Relaxed surfaces of BiY3Te2 (P-3m1)

Miller indices refer to the conventional cell with roughly a = 4.4 Å, c = 10.7 Å. A slab's termination, or an adsorbate's site, needn't be the most stable one. Unless it was free, the lattice is the bulk crystal's, which may come from another functional.

A (01-12) slab (5 Bi, 10 Te and 15 Y atoms), relaxed in r2SCAN+rVV10:
30
Lattice="4.3865 0 0 0 13.1029 0 0 0 27.7021" pbc="T T F"
Te 0 8.74 7.284
Bi 0 13.092 7.316
Te 0 4.444 7.453
Y 2.193 2.15 7.766
Y 2.193 6.653 7.928
Y 2.193 10.918 7.864
Y 0 8.763 10.436
Y 0 13.102 10.547
Y 0 4.447 10.634
Bi 2.193 2.216 10.755
Te 2.193 10.922 10.842
Te 2.193 6.63 10.88
Y 2.193 2.233 13.787
Te 0 8.789 13.841
Te 0 0.022 13.861
Bi 0 4.406 13.851
Y 2.193 6.578 13.915
Y 2.193 10.957 13.851
Te 2.193 2.181 16.822
Bi 2.193 6.595 16.947
Te 2.193 10.992 16.86
Y 0 4.364 17.068
Y 0 8.812 17.156
Y 0 0.048 17.266
Y 2.193 2.158 19.774
Y 2.193 10.996 19.838
Y 2.193 6.661 19.936
Te 0 4.368 20.25
Te 0 0.071 20.419
Bi 0 8.822 20.386

A (01-13) slab (5 Bi, 10 Te and 15 Y atoms), relaxed in r2SCAN+rVV10 with the first 11 atoms held:
30
Lattice="4.3865 0 0 -2.1933 15.6155 0 0 0 27.8469" pbc="T T F"
Bi 0 0 11.964
Y 0 13.467 12.406
Te 2.193 11.321 12.844
Y 0 9.194 13.263
Te 2.193 7.066 13.682
Y 0 4.921 14.12
Bi 2.193 2.773 14.562
Y 0 0.624 15.003
Te 0 14.094 15.441
Y 2.193 11.966 15.86
Te 0 9.839 16.279
Te 2.193 5.678 7.642
Te 2.193 1.475 8.335
Y 0 3.727 8.282
Bi 0 12.78 9.132
Y 2.193 14.958 9.081
Y 2.193 10.78 9.96
Te 0 8.586 10.149
Y 2.193 6.438 10.597
Te 0 4.309 11.158
Y 2.193 2.131 11.498
Y 2.193 7.721 16.752
Bi 0 5.536 17.102
Y 2.193 3.383 17.575
Te 0 1.236 18.222
Y 0 14.662 18.271
Y 0 10.444 19.136
Te 2.193 12.645 19.059
Y 0 6.271 19.963
Bi 2.193 8.399 19.988

A (01-14) slab (5 Bi, 10 Te and 15 Y atoms), relaxed in r2SCAN+rVV10:
30
Lattice="4.3865 0 0 0 18.5705 0 0 0 25.5099" pbc="T T F"
Te 2.193 11.195 7.595
Y 2.193 2.069 8.002
Bi 0 18.51 8.195
Y 0 9.38 8.567
Te 2.193 7.149 8.885
Y 2.193 16.647 9.407
Te 0 14.497 9.713
Y 0 5.117 9.848
Y 2.193 12.425 10.367
Bi 2.193 3.125 10.768
Y 0 0.984 11.267
Te 0 10.399 11.332
Y 2.193 8.224 11.89
Te 2.193 17.584 12.227
Bi 0 6.217 12.755
Y 0 15.502 12.755
Te 2.193 13.42 13.283
Y 2.193 4.21 13.62
Te 0 2.034 14.178
Y 0 11.45 14.243
Bi 2.193 9.309 14.742
Y 2.193 0.009 15.143
Y 0 7.317 15.662
Te 0 16.507 15.797
Y 2.193 14.357 16.103
Te 2.193 5.284 16.625
Y 0 3.053 16.943
Bi 0 12.494 17.315
Y 2.193 10.365 17.508
Te 2.193 1.239 17.915

A (01-13) slab (10 Bi, 20 Te and 30 Y atoms), relaxed in r2SCAN+rVV10 with the first 22 atoms held:
60
Lattice="8.7731 0 0 -2.1933 15.6155 0 0 0 28.2851" pbc="T T F"
Bi 0 0 11.964
Bi 4.387 0 11.964
Y 0 13.467 12.406
Y 4.387 13.467 12.406
Te 2.193 11.321 12.844
Te 6.58 11.321 12.844
Y 0 9.194 13.263
Y 4.387 9.194 13.263
Te 2.193 7.066 13.682
Te 6.58 7.066 13.682
Y 0 4.921 14.12
Y 4.387 4.921 14.12
Bi 2.193 2.773 14.562
Bi 6.58 2.773 14.562
Y 0 0.624 15.003
Y 4.387 0.624 15.003
Te 0 14.094 15.441
Te 4.387 14.094 15.441
Y 2.193 11.966 15.86
Y 6.58 11.966 15.86
Te 0 9.839 16.279
Te 4.387 9.839 16.279
Te 2.195 5.658 7.603
Te 6.581 1.506 8.273
Y -0.03 3.733 8.34
Y 4.417 3.731 8.339
Te 2.192 1.541 8.395
Bi 0.007 12.803 9.136
Bi 4.379 12.79 9.132
Y 2.205 14.998 9.07
Y 6.568 14.991 9.072
Y 2.191 10.77 9.961
Y 6.581 10.803 9.96
Te -0.027 8.565 10.129
Te 4.413 8.565 10.133
Y 2.192 6.44 10.568
Y 6.581 6.363 10.658
Te 0.03 4.308 11.196
Te 4.357 4.309 11.196
Y 2.193 2.141 11.512
Y 6.58 2.159 11.466
Y 6.582 7.719 16.74
Y 2.192 7.739 16.794
Bi 0.013 5.529 17.132
Bi 4.374 5.534 17.13
Y 2.198 3.345 17.503
Y 6.576 3.389 17.69
Te 0.018 1.23 18.208
Te 4.37 1.222 18.196
Y -0.012 14.659 18.273
Y 4.399 14.682 18.273
Te 6.575 12.636 19.048
Y 0.072 10.471 19.131
Y 4.314 10.468 19.131
Te 2.198 12.694 19.068
Bi 6.58 8.544 19.937
Y -0.144 6.334 20
Y 4.53 6.335 20
Bi 2.192 8.377 20.062
Te 6.578 4.233 20.696

A (01-13) slab (10 Bi, 20 Te and 30 Y atoms), relaxed in r2SCAN+rVV10 with the first 22 atoms held:
60
Lattice="8.7731 0 0 -2.1933 15.6155 0 0 0 28.2851" pbc="T T F"
Y 0 13.467 11.987
Y 4.387 13.467 11.987
Te 2.193 11.321 12.425
Te 6.58 11.321 12.425
Y 0 9.194 12.844
Y 4.387 9.194 12.844
Te 2.193 7.066 13.263
Te 6.58 7.066 13.263
Y 0 4.921 13.701
Y 4.387 4.921 13.701
Bi 2.193 2.773 14.143
Bi 6.58 2.773 14.143
Y 0 0.624 14.584
Y 4.387 0.624 14.584
Te 0 14.094 15.022
Te 4.387 14.094 15.022
Y 2.193 11.966 15.441
Y 6.58 11.966 15.441
Te 0 9.839 15.86
Te 4.387 9.839 15.86
Y 2.193 7.693 16.298
Y 6.58 7.693 16.298
Te 2.21 1.445 7.982
Te 6.562 1.44 7.983
Y -0.003 3.355 8.026
Bi 0 12.76 8.74
Bi 4.385 12.762 8.735
Y 2.19 14.937 8.692
Y 6.582 14.947 8.708
Y 2.196 10.748 9.564
Y 6.574 10.748 9.565
Te 4.385 8.5 9.662
Te -0.001 8.568 9.671
Y 2.122 6.453 10.354
Y 6.647 6.452 10.354
Te 4.384 4.359 10.537
Te -0.001 4.297 10.771
Y 2.204 2.192 11.079
Y 6.568 2.194 11.079
Bi 0 0.023 11.606
Bi 4.386 0.014 11.58
Bi 0 5.531 16.705
Bi 4.387 5.522 16.679
Y 2.183 3.353 17.206
Y 6.592 3.351 17.206
Te 4.387 1.248 17.514
Te 0.002 1.186 17.748
Y 0.072 14.707 17.931
Y 4.319 14.708 17.931
Te 2.194 12.593 18.614
Te 6.581 12.661 18.623
Y -0.003 10.412 18.721
Y 4.392 10.413 18.72
Bi 2.193 8.4 19.546
Bi 6.581 8.398 19.55
Y 0.004 6.223 19.593
Y 4.385 6.214 19.577
Y 4.389 2.19 20.259
Te 2.177 4.1 20.303
Te 6.597 4.105 20.303
